Relaxed structures: Pnma YScO3(100) on P-3m1 MgAl2C2(10-11)

2 cells of YScO3(100) on 4 of MgAl2C2(10-11), with [010] along [01-1-1]; the film is strained by +3.9% and −2.1% in the plane and −0.4% along its normal. The learned potential PET-MAD placed the film on the substrate, for up to three pairs of terminations. DFT then relaxed up to 6 Å on each side of the interface, with the rest of the substrate held and the rest of the film rigid, and the same atoms of each slab alone.

The strained slab of Pnma YScO3(100) alone (84 O, 28 Sc and 28 Y atoms), relaxed in r2SCAN+rVV10:
140
Lattice="-5.0493 6.4559 0 -8.4155 -6.4559 0 0 0 32" pbc="T T F"
O -7.822 -3.109 6.704
O -10.179 -0.087 6.701
O -3.606 0.119 6.698
O -5.974 3.133 6.706
O -7.023 -0.07 7.19
O -2.817 3.159 7.189
Y -6.965 -5.198 7.363
Y -2.758 -1.969 7.362
Sc -6.378 -2.01 7.539
Sc -8.751 1.036 7.533
Sc -2.166 1.221 7.539
Sc -4.547 4.261 7.533
O -5.298 -3.914 7.659
Y -9.547 -2.013 7.699
O -1.089 -0.689 7.659
Y -5.331 1.205 7.7
O -4.608 -1.545 8.649
O -8.814 -4.782 8.653
O -12.069 -0.612 8.652
O -7.87 2.62 8.657
O -7.336 -2.18 9.258
O -9.167 0.165 9.258
O -3.14 1.056 9.251
O -4.963 3.406 9.265
Y -4.785 -3.528 9.946
Y -0.571 -0.308 9.946
O -10.106 -2.442 9.95
O -5.9 0.789 9.951
Sc -8.341 -3.635 10.306
Sc -10.829 -0.441 10.309
Sc -4.131 -0.404 10.307
Sc -6.625 2.786 10.309
O -6.509 -4.843 10.526
O -2.304 -1.611 10.526
Y -7.578 -0.489 10.702
Y -3.374 2.743 10.702
O -9.204 -5.092 11.472
O -4.999 -1.859 11.471
O -12.462 -0.922 11.468
O -8.259 2.311 11.469
O -7.84 -2.555 12.035
O -9.643 -0.253 12.029
O -3.632 0.673 12.035
O -5.436 2.975 12.029
Y -7.157 -5.325 12.791
Y -2.95 -2.097 12.791
O -6.922 0.011 12.84
O -2.714 3.239 12.84
Sc -6.195 -2.019 13.157
Sc -8.72 1.208 13.156
Sc -1.988 1.209 13.157
Sc -4.512 4.436 13.156
O -5.47 -4.05 13.472
Y -9.44 -1.942 13.521
O -1.262 -0.822 13.472
Y -5.232 1.286 13.521
O -8.755 -4.71 14.277
O -4.548 -1.482 14.277
O -12.004 -0.557 14.283
O -7.796 2.671 14.283
O -7.373 -2.17 14.875
O -9.177 0.133 14.88
O -3.165 1.058 14.875
O -4.969 3.361 14.88
Y -4.812 -3.556 15.636
Y -0.604 -0.328 15.636
O -10.097 -2.436 15.684
O -5.889 0.792 15.684
Sc -8.297 -3.633 16.001
Sc -10.823 -0.404 16
Sc -4.089 -0.405 16.001
Sc -6.615 2.824 16
O -6.5 -4.83 16.317
O -2.292 -1.603 16.317
Y -7.577 -0.481 16.365
Y -3.369 2.747 16.365
O -9.219 -5.095 17.128
O -5.011 -1.867 17.128
O -12.468 -0.943 17.122
O -8.26 2.285 17.122
O -7.84 -2.555 17.724
O -9.643 -0.253 17.719
O -3.632 0.673 17.724
O -5.436 2.975 17.719
Y -7.157 -5.325 18.481
Y -2.95 -2.097 18.481
O -6.922 0.011 18.529
O -2.714 3.239 18.529
Sc -6.195 -2.019 18.846
Sc -8.72 1.208 18.846
Sc -1.988 1.209 18.846
Sc -4.512 4.436 18.846
O -5.47 -4.05 19.162
Y -9.44 -1.942 19.21
O -1.262 -0.822 19.162
Y -5.232 1.286 19.21
O -8.755 -4.71 19.966
O -4.548 -1.482 19.966
O -12.004 -0.557 19.972
O -7.796 2.671 19.972
O -7.394 -2.175 20.523
O -9.183 0.108 20.526
O -3.186 1.053 20.523
O -4.975 3.336 20.526
Y -4.807 -3.551 21.305
Y -0.6 -0.323 21.305
O -10.088 -2.424 21.457
O -5.88 0.804 21.457
Sc -8.256 -3.63 21.693
Sc -10.813 -0.367 21.69
Sc -4.048 -0.403 21.693
Sc -6.605 2.861 21.69
O -6.491 -4.825 22.051
O -2.284 -1.597 22.051
Y -7.606 -0.503 22.053
Y -3.399 2.725 22.053
O -9.257 -5.086 22.746
O -5.049 -1.858 22.746
O -12.473 -0.987 22.738
O -8.266 2.241 22.738
O -7.783 -2.482 23.342
O -9.569 -0.202 23.339
O -3.575 0.745 23.342
O -5.361 3.026 23.339
Y -7.044 -5.237 24.308
Y -2.837 -2.009 24.308
O -7.084 -0.115 24.337
O -2.876 3.113 24.337
Sc -6.005 -2.02 24.466
Sc -1.797 1.208 24.466
Sc -8.675 1.39 24.472
Sc -4.467 4.618 24.472
Y -9.624 -2.061 24.634
Y -5.416 1.167 24.634
O -5.353 -3.958 24.807
O -1.145 -0.73 24.807
O -8.769 -4.149 25.307
O -4.561 -0.921 25.307
O -11.45 -0.712 25.302
O -7.242 2.516 25.302
